Relaxed structures from a DFT study of these cases:
- the reaction HfCl4 → HfCl3* + Cl* at a full inhibitor layer of pyridine (bound by pyridine → C5H4N* + ½ H2; 4.7 per nm²), less one molecule per cell, on bare Cu(111)
- the reaction [C5H4N]* + HfCl4 → Cl* + [C5H4N]HfCl3* at a full inhibitor layer of pyridine (bound by pyridine → C5H4N* + ½ H2; 4.7 per nm²), less one molecule per cell, on bare Cu(111)
- HfCl4 adsorbed on a full inhibitor layer of pyridine (bound by pyridine → C5H4N* + ½ H2; 4.7 per nm²), less one molecule per cell, on bare Cu(111)
- HfCl4 adsorbed on a full inhibitor layer of pyridine (bound by pyridine → C5H4N* + ½ H2; 4.7 per nm²) on bare Cu(111)
- the reaction HfCl4 → HfCl3* + Cl* at a full inhibitor layer of pyridine (bound by pyridine → C5H4N* + ½ H2; 4.7 per nm²) on bare Cu(111)

They can include metastable forms and reference structures, such as a clean host or a free molecule. Learned potentials proposed many of the starting structures, and made any amorphous part.

A slab (C35Cl4Cu108H28HfN7), relaxed in r2SCAN+rVV10 with the first 54 atoms held:
183
Lattice="13.0813 0 0 -6.5407 11.3288 0 0 0 30" pbc="T T F"
Cu 2.907 0 6
Cu 7.267 0 6
Cu 11.628 0 6
Cu 0.727 1.259 6
Cu 5.087 1.259 6
Cu 9.448 1.259 6
Cu -1.454 2.518 6
Cu 2.907 2.518 6
Cu 7.267 2.518 6
Cu 0.727 3.776 6
Cu 5.087 3.776 6
Cu 9.448 3.776 6
Cu -1.454 5.035 6
Cu 2.907 5.035 6
Cu 7.267 5.035 6
Cu -3.634 6.294 6
Cu 0.727 6.294 6
Cu 5.087 6.294 6
Cu -1.454 7.553 6
Cu 2.907 7.553 6
Cu 7.267 7.553 6
Cu -3.634 8.811 6
Cu 0.727 8.811 6
Cu 5.087 8.811 6
Cu -5.814 10.07 6
Cu -1.453 10.07 6
Cu 2.907 10.07 6
Cu 1.454 0 8.056
Cu 5.814 0 8.056
Cu 10.174 0 8.056
Cu -0.727 1.259 8.056
Cu 3.634 1.259 8.056
Cu 7.994 1.259 8.056
Cu 1.454 2.518 8.056
Cu 5.814 2.518 8.056
Cu 10.174 2.518 8.056
Cu -0.727 3.776 8.056
Cu 3.634 3.776 8.056
Cu 7.994 3.776 8.056
Cu -2.907 5.035 8.056
Cu 1.454 5.035 8.056
Cu 5.814 5.035 8.056
Cu -0.727 6.294 8.056
Cu 3.634 6.294 8.056
Cu 7.994 6.294 8.056
Cu -2.907 7.553 8.056
Cu 1.454 7.553 8.056
Cu 5.814 7.553 8.056
Cu -5.087 8.811 8.056
Cu -0.727 8.811 8.056
Cu 3.634 8.811 8.056
Cu -2.907 10.07 8.056
Cu 1.454 10.07 8.056
Cu 5.814 10.07 8.056
Cu 2.175 1.248 10.049
Cu 8.699 7.527 10.049
Cu 0.002 0.019 10.098
Cu 8.706 0.008 10.138
Cu 6.544 1.238 10.053
Cu 10.899 1.242 10.138
Cu 8.742 2.498 10.105
Cu 2.185 3.762 10.137
Cu 6.522 3.774 10.131
Cu 10.899 3.771 10.053
Cu 0.003 5.01 10.103
Cu 4.359 4.999 10.091
Cu 8.713 5.009 10.136
Cu -2.212 6.305 10.105
Cu 2.159 6.277 10.074
Cu 6.519 6.264 10.15
Cu -0.015 7.558 10.099
Cu 4.377 7.553 10.095
Cu -2.174 8.786 10.128
Cu 2.16 8.807 10.074
Cu 6.531 8.79 10.137
Cu -4.394 10.051 10.074
Cu 4.385 10.061 10.103
Cu -2.165 11.308 10.091
Cu -0.005 2.512 10.16
Cu 4.365 2.489 10.15
Cu -0.015 10.05 10.152
Cu 7.293 2.477 12.043
Cu 2.89 7.563 12.04
Cu -3.643 11.272 12.034
Cu 2.931 2.403 12.138
Cu -1.481 5.069 12.055
Cu 2.887 5.099 12.128
Cu 0.693 6.312 12.107
Cu -3.695 8.798 12.058
Cu 2.936 10.046 12.07
Cu -5.808 10.102 12.14
Cu 11.691 0.04 12.159
Cu 9.407 1.14 12.222
Cu 5.153 1.208 12.158
Cu 0.795 1.273 12.195
Cu -1.459 2.589 12.158
Cu 5.082 3.659 12.235
Cu 9.511 3.77 12.169
Cu 0.702 3.884 12.228
Cu 7.255 4.902 12.208
Cu 5.026 6.258 12.159
Cu 9.414 6.334 12.157
Cu -1.48 7.491 12.242
Cu 7.273 7.538 12.156
Cu 5.073 8.726 12.211
Cu 0.81 8.842 12.177
Cu -1.564 9.957 12.195
Cu 0.692 11.327 12.205
C 1.805 2.108 13.821
C 10.43 2.906 13.823
C 4.037 5.509 13.793
C 8.048 6.82 13.833
C 6.047 0.341 13.85
C 5.638 10.7 13.922
C -0.625 7.503 14.004
N 9.761 1.739 14.085
N 1.203 3.315 14.072
N 4.605 4.294 14.085
N 7.697 5.512 14.057
N 0.486 8.295 14.056
N 5.492 9.348 14.062
N -1.345 10.619 14.063
H 3.105 7.245 14.634
H 2.741 0.405 14.732
H -1.597 4.537 14.713
H 7.174 1.876 14.822
H -4.346 8.625 14.764
C 2.268 1.362 14.918
C 10.926 3.634 14.916
C 3.566 6.291 14.862
C 8.484 7.582 14.929
C 6.505 1.039 14.978
H -0.54 1.203 14.982
C 12.429 0.13 15.074
H 1.959 9.242 15.136
H -2.03 6.418 15.211
C -1.121 7.004 15.221
C 1.092 8.591 15.211
C 9.595 1.296 15.329
C 1.061 3.779 15.313
C 4.718 3.877 15.346
H 7.55 3.91 15.341
C 7.808 4.961 15.266
H 5.545 7.673 15.257
C 5.621 8.752 15.251
H -2.441 9.443 15.343
C -1.759 10.284 15.283
H 9.093 0.339 15.433
H 0.609 4.761 15.412
H 5.136 2.89 15.486
C 2.099 1.824 16.214
C 10.714 3.205 16.219
C 3.719 5.878 16.176
C 8.573 7.018 16.192
C 6.112 0.673 16.258
C 5.974 10.853 16.318
C 10.032 2.014 16.435
C 1.48 3.052 16.42
C 4.315 4.648 16.426
C 8.24 5.68 16.37
C -0.493 7.292 16.424
C 0.643 8.099 16.425
C 5.847 9.472 16.412
C -1.32 10.948 16.42
H 3.375 6.506 16.992
H -4.153 7.621 17.023
H 2.449 1.233 17.055
H 6.488 1.215 17.122
H -1.995 3.789 17.055
H 12.695 0.124 17.205
H 8.32 5.195 17.335
H 1.155 8.362 17.342
H 9.866 1.625 17.433
H 1.343 3.46 17.414
H 4.446 4.274 17.434
H -0.895 6.908 17.357
H 5.933 8.951 17.357
H -1.663 10.633 17.397
Cl -4.428 9.87 18.916
Cl 6.328 6.883 19.355
Cl -3.005 6.411 19.592
Hf 8.316 7.859 20.021
Cl 8.223 8.269 22.288

A slab (C35Cl4Cu108H28HfN7), relaxed in r2SCAN+rVV10 with the first 54 atoms held:
183
Lattice="13.0813 0 0 -6.5407 11.3288 0 0 0 30" pbc="T T F"
Cu 2.907 0 6
Cu 7.267 0 6
Cu 11.628 0 6
Cu 0.727 1.259 6
Cu 5.087 1.259 6
Cu 9.448 1.259 6
Cu -1.454 2.518 6
Cu 2.907 2.518 6
Cu 7.267 2.518 6
Cu 0.727 3.776 6
Cu 5.087 3.776 6
Cu 9.448 3.776 6
Cu -1.454 5.035 6
Cu 2.907 5.035 6
Cu 7.267 5.035 6
Cu -3.634 6.294 6
Cu 0.727 6.294 6
Cu 5.087 6.294 6
Cu -1.454 7.553 6
Cu 2.907 7.553 6
Cu 7.267 7.553 6
Cu -3.634 8.811 6
Cu 0.727 8.811 6
Cu 5.087 8.811 6
Cu -5.814 10.07 6
Cu -1.453 10.07 6
Cu 2.907 10.07 6
Cu 1.454 0 8.056
Cu 5.814 0 8.056
Cu 10.174 0 8.056
Cu -0.727 1.259 8.056
Cu 3.634 1.259 8.056
Cu 7.994 1.259 8.056
Cu 1.454 2.518 8.056
Cu 5.814 2.518 8.056
Cu 10.174 2.518 8.056
Cu -0.727 3.776 8.056
Cu 3.634 3.776 8.056
Cu 7.994 3.776 8.056
Cu -2.907 5.035 8.056
Cu 1.454 5.035 8.056
Cu 5.814 5.035 8.056
Cu -0.727 6.294 8.056
Cu 3.634 6.294 8.056
Cu 7.994 6.294 8.056
Cu -2.907 7.553 8.056
Cu 1.454 7.553 8.056
Cu 5.814 7.553 8.056
Cu -5.087 8.811 8.056
Cu -0.727 8.811 8.056
Cu 3.634 8.811 8.056
Cu -2.907 10.07 8.056
Cu 1.454 10.07 8.056
Cu 5.814 10.07 8.056
Cu 2.175 1.249 10.048
Cu 8.699 7.529 10.049
Cu 0.003 0.02 10.098
Cu 8.708 0.011 10.139
Cu 6.544 1.239 10.052
Cu 10.9 1.243 10.138
Cu 4.365 2.489 10.148
Cu 8.742 2.499 10.105
Cu 2.186 3.763 10.138
Cu 6.523 3.774 10.129
Cu 10.899 3.774 10.052
Cu 0.003 5.011 10.103
Cu 4.359 5 10.091
Cu 8.713 5.011 10.136
Cu -2.212 6.308 10.107
Cu 2.159 6.278 10.074
Cu -0.015 7.559 10.1
Cu 4.377 7.553 10.095
Cu -2.174 8.787 10.129
Cu 2.161 8.808 10.073
Cu 6.532 8.792 10.138
Cu -4.395 10.052 10.075
Cu 4.386 10.061 10.102
Cu -2.165 11.309 10.091
Cu -0.004 2.514 10.159
Cu 6.518 6.265 10.15
Cu -0.015 10.052 10.151
Cu 7.295 2.476 12.042
Cu 2.889 7.565 12.041
Cu -3.643 11.273 12.034
Cu 2.932 2.404 12.138
Cu -1.48 5.071 12.054
Cu 2.886 5.103 12.129
Cu 0.694 6.313 12.107
Cu -3.695 8.801 12.059
Cu 2.938 10.047 12.068
Cu -5.81 10.107 12.147
Cu 7.237 -0.001 12.203
Cu 11.693 0.041 12.16
Cu 9.412 1.142 12.224
Cu 5.155 1.207 12.159
Cu 0.796 1.277 12.193
Cu -1.457 2.591 12.155
Cu 5.082 3.658 12.228
Cu 9.511 3.77 12.167
Cu 0.702 3.887 12.228
Cu 7.254 4.901 12.205
Cu 5.026 6.258 12.161
Cu 9.414 6.337 12.16
Cu -1.48 7.493 12.249
Cu 7.274 7.539 12.157
Cu 5.073 8.725 12.21
Cu 0.81 8.843 12.173
Cu -1.565 9.961 12.197
C 1.811 2.11 13.822
C 10.432 2.918 13.819
C 4.042 5.507 13.795
C 8.056 6.812 13.832
C 6.064 0.34 13.851
C 5.653 10.693 13.919
C -0.625 7.512 14.013
N 9.776 1.745 14.088
N 1.206 3.315 14.073
N 4.603 4.287 14.074
N 7.694 5.507 14.055
N 0.489 8.302 14.052
N 5.5 9.342 14.061
N -1.339 10.628 14.065
H 2.744 0.406 14.735
H -1.611 4.566 14.699
H 3.113 7.236 14.656
H 7.211 1.862 14.82
H -4.33 8.611 14.768
C 2.27 1.363 14.921
C 10.924 3.656 14.907
C 3.572 6.278 14.873
C 8.49 7.57 14.931
C 6.533 1.032 14.978
H -0.524 1.197 14.978
C 12.442 0.124 15.071
H 1.976 9.25 15.112
H -2.021 6.437 15.24
C -1.11 7.021 15.237
C 1.106 8.602 15.2
C 9.621 1.304 15.334
C 1.058 3.777 15.314
C 4.713 3.853 15.33
H 7.524 3.905 15.336
C 7.791 4.954 15.264
H 5.543 7.668 15.259
C 5.623 8.748 15.251
H -2.446 9.464 15.347
C -1.753 10.296 15.286
H 9.13 0.342 15.444
H 0.604 4.759 15.412
H 5.125 2.861 15.457
C 2.095 1.824 16.217
C 10.723 3.23 16.213
C 3.723 5.85 16.182
C 8.566 7.005 16.195
C 6.143 0.667 16.259
C 5.98 10.849 16.317
C 10.055 2.031 16.436
C 1.473 3.05 16.422
C 4.314 4.614 16.418
C 8.22 5.67 16.372
C -0.471 7.315 16.433
C 0.667 8.119 16.42
C 5.847 9.468 16.412
C -1.302 10.953 16.423
H -1.991 3.821 17.046
H 3.38 6.469 17.005
H -4.16 7.605 17.027
H 2.443 1.232 17.058
H 6.53 1.202 17.123
H 12.699 0.12 17.204
H 8.288 5.185 17.337
H 1.187 8.386 17.331
H 9.897 1.644 17.436
H 1.333 3.457 17.416
H 4.441 4.227 17.422
H -0.866 6.938 17.372
H 5.928 8.949 17.359
H -1.644 10.64 17.401
Cl -4.337 9.908 18.807
Cl 6.398 6.967 19.406
Cl -2.939 6.454 19.569
Hf 8.414 7.941 19.991
Cl -4.693 8.431 22.244

A slab (C35Cu108H28N7), relaxed in r2SCAN+rVV10 with the first 54 atoms held:
178
Lattice="13.0813 0 0 -6.5407 11.3288 0 0 0 25" pbc="T T F"
Cu 2.907 0 6
Cu 7.267 0 6
Cu 11.628 0 6
Cu 0.727 1.259 6
Cu 5.087 1.259 6
Cu 9.448 1.259 6
Cu -1.454 2.518 6
Cu 2.907 2.518 6
Cu 7.267 2.518 6
Cu 0.727 3.776 6
Cu 5.087 3.776 6
Cu 9.448 3.776 6
Cu -1.454 5.035 6
Cu 2.907 5.035 6
Cu 7.267 5.035 6
Cu -3.634 6.294 6
Cu 0.727 6.294 6
Cu 5.087 6.294 6
Cu -1.454 7.553 6
Cu 2.907 7.553 6
Cu 7.267 7.553 6
Cu -3.634 8.811 6
Cu 0.727 8.811 6
Cu 5.087 8.811 6
Cu -5.814 10.07 6
Cu -1.453 10.07 6
Cu 2.907 10.07 6
Cu 1.454 0 8.056
Cu 5.814 0 8.056
Cu 10.174 0 8.056
Cu -0.727 1.259 8.056
Cu 3.634 1.259 8.056
Cu 7.994 1.259 8.056
Cu 1.454 2.518 8.056
Cu 5.814 2.518 8.056
Cu 10.174 2.518 8.056
Cu -0.727 3.776 8.056
Cu 3.634 3.776 8.056
Cu 7.994 3.776 8.056
Cu -2.907 5.035 8.056
Cu 1.454 5.035 8.056
Cu 5.814 5.035 8.056
Cu -0.727 6.294 8.056
Cu 3.634 6.294 8.056
Cu 7.994 6.294 8.056
Cu -2.907 7.553 8.056
Cu 1.454 7.553 8.056
Cu 5.814 7.553 8.056
Cu -5.087 8.811 8.056
Cu -0.727 8.811 8.056
Cu 3.634 8.811 8.056
Cu -2.907 10.07 8.056
Cu 1.454 10.07 8.056
Cu 5.814 10.07 8.056
Cu 2.174 1.248 10.049
Cu 0.002 0.019 10.099
Cu 8.707 0.008 10.137
Cu 6.545 1.239 10.052
Cu 10.9 1.241 10.14
Cu 4.364 2.49 10.149
Cu 8.742 2.498 10.104
Cu 2.184 3.761 10.138
Cu 6.522 3.775 10.133
Cu 10.898 3.772 10.053
Cu 0.002 5.01 10.103
Cu 4.359 5 10.091
Cu 8.712 5.01 10.139
Cu -2.212 6.305 10.107
Cu 2.16 6.277 10.073
Cu 8.7 7.528 10.05
Cu -0.015 7.559 10.099
Cu 4.376 7.553 10.095
Cu -2.174 8.786 10.128
Cu 2.16 8.807 10.075
Cu 6.531 8.789 10.139
Cu -4.393 10.051 10.073
Cu 4.385 10.06 10.104
Cu -2.165 11.309 10.091
Cu -0.005 2.513 10.161
Cu 6.519 6.265 10.153
Cu -0.015 10.05 10.153
Cu 7.294 2.479 12.041
Cu 2.889 7.563 12.04
Cu -3.643 11.272 12.034
Cu 2.929 2.404 12.142
Cu -1.481 5.071 12.055
Cu 2.887 5.098 12.126
Cu 0.697 6.312 12.103
Cu -3.692 8.8 12.059
Cu 2.936 10.044 12.07
Cu -5.806 10.101 12.137
Cu 7.235 -0.001 12.202
Cu 11.693 0.037 12.166
Cu 9.409 1.139 12.219
Cu 5.153 1.209 12.156
Cu 0.794 1.273 12.195
Cu -1.461 2.59 12.161
Cu 5.081 3.659 12.23
Cu 9.51 3.772 12.168
Cu 0.699 3.885 12.23
Cu 7.256 4.905 12.218
Cu 5.028 6.261 12.159
Cu 9.414 6.336 12.164
Cu -1.481 7.492 12.241
Cu 7.279 7.539 12.163
Cu 5.076 8.727 12.214
Cu 0.81 8.84 12.18
Cu -1.562 9.96 12.197
C 6.064 0.352 13.848
C 1.808 2.109 13.824
C 10.412 2.919 13.823
C 4.056 5.526 13.791
C 8.061 6.821 13.845
C 5.62 10.699 13.934
C -0.647 7.512 14.009
N 9.759 1.741 14.084
N 1.19 3.309 14.076
N 4.592 4.293 14.073
N 7.684 5.521 14.075
N 0.475 8.291 14.06
N 5.477 9.346 14.073
N -1.33 10.632 14.064
H 3.122 7.256 14.643
H 2.745 0.407 14.737
H -1.646 4.567 14.72
H 7.187 1.894 14.816
H -4.344 8.63 14.775
C 2.257 1.357 14.924
C 10.89 3.654 14.919
C 3.561 6.289 14.863
C 8.466 7.593 14.948
C 6.521 1.056 14.975
H -0.563 1.2 14.998
C 12.408 0.126 15.089
H 1.96 9.221 15.137
H -2.065 6.447 15.22
C -1.146 7.019 15.228
C 1.086 8.579 15.213
C 9.595 1.294 15.325
C 1.017 3.757 15.319
C 4.651 3.841 15.326
C 7.735 4.989 15.296
H 5.538 7.668 15.264
C 5.609 8.748 15.261
H -2.428 9.461 15.344
C -1.744 10.301 15.284
H 9.108 0.33 15.426
H 7.457 3.944 15.377
H 0.556 4.735 15.418
H 5.042 2.841 15.453
C 2.057 1.805 16.221
C 10.679 3.221 16.22
C 3.659 5.841 16.17
C 8.483 7.055 16.227
C 6.131 0.691 16.256
C 5.953 10.848 16.332
C 10.015 2.018 16.434
C 1.419 3.023 16.427
C 4.224 4.593 16.41
C 8.122 5.724 16.408
C -0.511 7.298 16.429
C 0.635 8.091 16.428
C 5.832 9.466 16.425
C -1.302 10.966 16.42
H 3.291 6.452 16.988
H 2.399 1.21 17.062
H 6.509 1.234 17.118
H -2.041 3.81 17.058
H -4.304 7.667 17.075
H 12.666 0.121 17.219
H 1.153 8.349 17.344
H 9.851 1.625 17.431
H 1.258 3.42 17.423
H 4.305 4.186 17.41
H 8.138 5.256 17.385
H -0.914 6.917 17.363
H 5.924 8.944 17.37
H -1.64 10.651 17.399

A slab (C35Cl4Cu108H28HfN7), relaxed in r2SCAN+rVV10 with the first 54 atoms held:
183
Lattice="13.0813 0 0 -6.5407 11.3288 0 0 0 30" pbc="T T F"
Cu 2.907 0 6
Cu 7.267 0 6
Cu 11.628 0 6
Cu 0.727 1.259 6
Cu 5.087 1.259 6
Cu 9.448 1.259 6
Cu -1.454 2.518 6
Cu 2.907 2.518 6
Cu 7.267 2.518 6
Cu 0.727 3.776 6
Cu 5.087 3.776 6
Cu 9.448 3.776 6
Cu -1.454 5.035 6
Cu 2.907 5.035 6
Cu 7.267 5.035 6
Cu -3.634 6.294 6
Cu 0.727 6.294 6
Cu 5.087 6.294 6
Cu -1.454 7.553 6
Cu 2.907 7.553 6
Cu 7.267 7.553 6
Cu -3.634 8.811 6
Cu 0.727 8.811 6
Cu 5.087 8.811 6
Cu -5.814 10.07 6
Cu -1.453 10.07 6
Cu 2.907 10.07 6
Cu 1.454 0 8.056
Cu 5.814 0 8.056
Cu 10.174 0 8.056
Cu -0.727 1.259 8.056
Cu 3.634 1.259 8.056
Cu 7.994 1.259 8.056
Cu 1.454 2.518 8.056
Cu 5.814 2.518 8.056
Cu 10.174 2.518 8.056
Cu -0.727 3.776 8.056
Cu 3.634 3.776 8.056
Cu 7.994 3.776 8.056
Cu -2.907 5.035 8.056
Cu 1.454 5.035 8.056
Cu 5.814 5.035 8.056
Cu -0.727 6.294 8.056
Cu 3.634 6.294 8.056
Cu 7.994 6.294 8.056
Cu -2.907 7.553 8.056
Cu 1.454 7.553 8.056
Cu 5.814 7.553 8.056
Cu -5.087 8.811 8.056
Cu -0.727 8.811 8.056
Cu 3.634 8.811 8.056
Cu -2.907 10.07 8.056
Cu 1.454 10.07 8.056
Cu 5.814 10.07 8.056
Cu 2.175 1.253 10.046
Cu 0.008 0.021 10.08
Cu 6.542 1.234 10.072
Cu 10.901 1.259 10.115
Cu 4.374 2.481 10.139
Cu 8.737 2.499 10.093
Cu -2.171 3.792 10.106
Cu 2.185 3.77 10.143
Cu 6.527 3.774 10.13
Cu 4.369 5 10.091
Cu 8.71 4.993 10.127
Cu -2.205 6.273 10.063
Cu 2.16 6.281 10.107
Cu -0.011 7.533 10.118
Cu 8.69 7.531 10.051
Cu 4.381 7.558 10.118
Cu -2.193 8.787 10.092
Cu 2.176 8.801 10.062
Cu 6.527 8.799 10.15
Cu -4.406 10.058 10.082
Cu -0.016 10.051 10.109
Cu 4.371 10.065 10.121
Cu -2.172 11.311 10.095
Cu 2.163 11.317 10.116
Cu -0.01 2.522 10.175
Cu 0.003 5.02 10.174
Cu 6.526 6.271 10.152
Cu -3.635 11.269 12.04
Cu 11.706 0.084 12.117
Cu 9.404 1.173 12.134
Cu 2.957 2.401 12.119
Cu 7.291 2.475 12.053
Cu 2.937 5.081 12.14
Cu 9.382 6.314 12.068
Cu -1.555 7.516 12.13
Cu 2.916 7.584 12.072
Cu -3.728 8.808 12.066
Cu 0.712 8.803 12.092
Cu -1.551 9.925 12.148
Cu 2.939 10.069 12.085
Cu 7.228 0.003 12.189
Cu 5.145 1.172 12.219
Cu 0.81 1.281 12.181
Cu -1.461 2.623 12.205
Cu 5.109 3.64 12.201
Cu 9.503 3.756 12.203
Cu 7.286 4.911 12.215
Cu -1.505 5.13 12.199
Cu 0.808 6.332 12.22
Cu 5.048 6.272 12.171
Cu 7.265 7.559 12.184
Cu 5.095 8.765 12.242
Cu -5.822 10.137 12.179
Cu 0.733 3.849 12.257
C 6.061 0.202 13.841
C 1.935 2.076 13.811
C 4.152 5.476 13.808
C -1.244 6.38 13.826
C 10.422 2.748 13.881
C 5.728 10.781 13.884
N 9.674 1.61 14.022
N 4.606 4.207 14.036
C 7.65 6.906 13.971
Cl 2.022 9.251 14.015
N -1.231 10.327 14.012
N 1.227 3.211 14.119
N 7.545 5.549 14.087
N 0.087 6.555 14.085
N 5.409 9.474 14.106
H 2.999 0.394 14.625
H -3.19 6.309 14.712
H 3.372 7.234 14.735
H -0.362 1.325 14.83
H 6.824 1.903 14.81
C 2.43 1.287 14.863
C 3.75 6.236 14.913
C -2.143 6.477 14.902
C 12.499 0.28 14.991
C 6.318 0.953 14.954
H -1.621 4.255 14.978
H 8.015 8.727 15.05
C 10.847 3.376 15.057
C 7.894 7.652 15.135
H -2.487 9.197 15.146
H 8.802 0.178 15.205
C 9.356 1.108 15.212
C -1.783 10.027 15.16
H 4.94 2.662 15.339
C 4.64 3.696 15.266
H 7.619 3.853 15.258
C 7.672 4.937 15.27
C 0.514 6.836 15.317
C 5.335 8.994 15.348
C 1 3.545 15.392
H 1.574 6.981 15.441
H 5.129 7.94 15.442
H 0.443 4.454 15.562
C 2.195 1.636 16.184
C 3.85 5.738 16.205
C -1.702 6.743 16.188
C 5.92 0.591 16.302
C 10.486 2.893 16.308
C 5.853 11.117 16.283
C 9.724 1.737 16.395
C 4.297 4.437 16.387
C 7.862 5.644 16.446
C -0.343 6.928 16.403
C 7.964 7.03 16.373
C -1.563 10.723 16.371
C 1.457 2.78 16.455
C 5.542 9.78 16.469
H 5.664 1.453 16.928
H 2.58 1.022 16.991
H -2.403 6.819 17.011
H 12.55 0.445 17.131
H 3.566 6.354 17.053
H -2.411 10.705 17.057
H 10.811 3.412 17.205
H 9.434 1.312 17.348
H 8.117 7.617 17.273
H 4.369 3.989 17.37
H 7.936 5.114 17.387
H 0.052 7.136 17.389
Cl 2.18 9.35 17.351
H 1.248 3.095 17.47
H 5.453 9.344 17.456
Hf 0.164 10.462 17.798
Cl -1.2 9.045 19.151
Cl 7.171 0.821 19.371

A slab (C35Cl4Cu108H28HfN7), relaxed in r2SCAN+rVV10 with the first 54 atoms held:
183
Lattice="13.0813 0 0 -6.5407 11.3288 0 0 0 30" pbc="T T F"
Cu 2.907 0 6
Cu 7.267 0 6
Cu 11.628 0 6
Cu 0.727 1.259 6
Cu 5.087 1.259 6
Cu 9.448 1.259 6
Cu -1.454 2.518 6
Cu 2.907 2.518 6
Cu 7.267 2.518 6
Cu 0.727 3.776 6
Cu 5.087 3.776 6
Cu 9.448 3.776 6
Cu -1.454 5.035 6
Cu 2.907 5.035 6
Cu 7.267 5.035 6
Cu -3.634 6.294 6
Cu 0.727 6.294 6
Cu 5.087 6.294 6
Cu -1.454 7.553 6
Cu 2.907 7.553 6
Cu 7.267 7.553 6
Cu -3.634 8.811 6
Cu 0.727 8.811 6
Cu 5.087 8.811 6
Cu -5.814 10.07 6
Cu -1.453 10.07 6
Cu 2.907 10.07 6
Cu 1.454 0 8.056
Cu 5.814 0 8.056
Cu 10.174 0 8.056
Cu -0.727 1.259 8.056
Cu 3.634 1.259 8.056
Cu 7.994 1.259 8.056
Cu 1.454 2.518 8.056
Cu 5.814 2.518 8.056
Cu 10.174 2.518 8.056
Cu -0.727 3.776 8.056
Cu 3.634 3.776 8.056
Cu 7.994 3.776 8.056
Cu -2.907 5.035 8.056
Cu 1.454 5.035 8.056
Cu 5.814 5.035 8.056
Cu -0.727 6.294 8.056
Cu 3.634 6.294 8.056
Cu 7.994 6.294 8.056
Cu -2.907 7.553 8.056
Cu 1.454 7.553 8.056
Cu 5.814 7.553 8.056
Cu -5.087 8.811 8.056
Cu -0.727 8.811 8.056
Cu 3.634 8.811 8.056
Cu -2.907 10.07 8.056
Cu 1.454 10.07 8.056
Cu 5.814 10.07 8.056
Cu 2.176 1.249 10.043
Cu 8.688 7.528 10.05
Cu 0.007 0.017 10.077
Cu 6.54 1.231 10.07
Cu 10.9 1.254 10.111
Cu 4.374 2.475 10.133
Cu 8.738 2.495 10.092
Cu -2.173 3.788 10.102
Cu 2.184 3.767 10.139
Cu 6.528 3.77 10.125
Cu 4.367 4.996 10.088
Cu 8.708 4.989 10.125
Cu -2.207 6.27 10.059
Cu 2.159 6.277 10.106
Cu 6.524 6.267 10.148
Cu -0.012 7.528 10.114
Cu 4.377 7.554 10.118
Cu -2.195 8.784 10.089
Cu 2.174 8.796 10.061
Cu 6.526 8.797 10.148
Cu -0.017 10.047 10.105
Cu -4.408 10.055 10.082
Cu 4.37 10.06 10.115
Cu -2.172 11.308 10.095
Cu 2.162 11.314 10.111
Cu -0.012 2.519 10.166
Cu 0 5.016 10.167
Cu -3.635 11.267 12.041
Cu 11.706 0.075 12.111
Cu 9.406 1.163 12.131
Cu 2.96 2.398 12.113
Cu 7.294 2.469 12.051
Cu 2.936 5.075 12.135
Cu 9.378 6.311 12.065
Cu -1.559 7.514 12.124
Cu 2.909 7.581 12.082
Cu -3.732 8.805 12.063
Cu 0.705 8.798 12.089
Cu -1.553 9.921 12.147
Cu 2.934 10.064 12.079
Cu 5.148 1.164 12.22
Cu 0.812 1.28 12.163
Cu -1.46 2.616 12.194
Cu 5.114 3.632 12.192
Cu 9.503 3.748 12.206
Cu 7.285 4.907 12.215
Cu -1.511 5.127 12.19
Cu 0.804 6.322 12.216
Cu 5.045 6.267 12.17
Cu 7.261 7.555 12.181
Cu 5.091 8.758 12.234
Cu -5.826 10.139 12.184
Cu 0.688 11.326 12.183
Cu 0.727 3.843 12.253
C 6.079 0.18 13.843
C 1.941 2.075 13.804
C 4.157 5.463 13.807
C -1.253 6.378 13.817
C 10.42 2.742 13.871
C 5.749 10.754 13.872
N 9.687 1.594 14.018
N 4.615 4.193 14.026
C 7.641 6.904 13.97
Cl 2.042 9.205 14.008
N -1.23 10.314 14.013
N 1.221 3.202 14.11
N 7.541 5.547 14.089
N 0.08 6.537 14.08
N 5.403 9.455 14.103
H 3.017 0.403 14.622
H -3.202 6.336 14.698
H -0.324 1.299 14.808
H 6.855 1.872 14.817
H 3.366 7.206 14.75
C 2.438 1.289 14.859
C 3.75 6.209 14.92
C -2.152 6.488 14.89
C 12.522 0.259 14.975
C 6.334 0.93 14.958
C 10.846 3.375 15.044
H -1.636 4.262 14.96
H 7.994 8.728 15.047
C 7.879 7.653 15.133
H -2.511 9.203 15.134
H 8.838 0.153 15.209
C 9.381 1.09 15.211
C -1.796 10.024 15.155
H 4.954 2.638 15.314
C 4.649 3.671 15.251
H 7.62 3.853 15.264
C 7.668 4.937 15.273
C 0.507 6.812 15.313
C 5.315 8.985 15.347
C 0.983 3.531 15.383
H 1.569 6.938 15.44
H 5.09 7.936 15.449
H 0.415 4.434 15.552
C 2.193 1.634 16.178
C 3.846 5.699 16.207
C -1.712 6.751 16.178
C 5.918 0.578 16.303
C 10.499 2.888 16.297
C 5.86 11.107 16.269
C 9.75 1.725 16.391
C 1.442 2.77 16.448
C 4.301 4.399 16.378
C 7.852 5.648 16.449
C -0.351 6.916 16.397
C 7.949 7.034 16.373
C -1.578 10.721 16.367
C 5.526 9.777 16.464
H 5.665 1.446 16.92
H 2.58 1.023 16.987
H -2.415 6.839 16.998
H -2.434 10.716 17.044
H 12.559 0.441 17.113
H 3.556 6.305 17.06
H 10.828 3.413 17.189
H 9.472 1.296 17.346
H 8.098 7.623 17.272
Cl 2.154 9.355 17.35
H 4.37 3.942 17.357
H 7.925 5.121 17.392
H 0.043 7.119 17.383
H 1.224 3.082 17.462
H 5.424 9.35 17.453
Hf 0.126 10.438 17.808
Cl -1.246 8.994 19.129
Cl 7.096 0.78 19.408
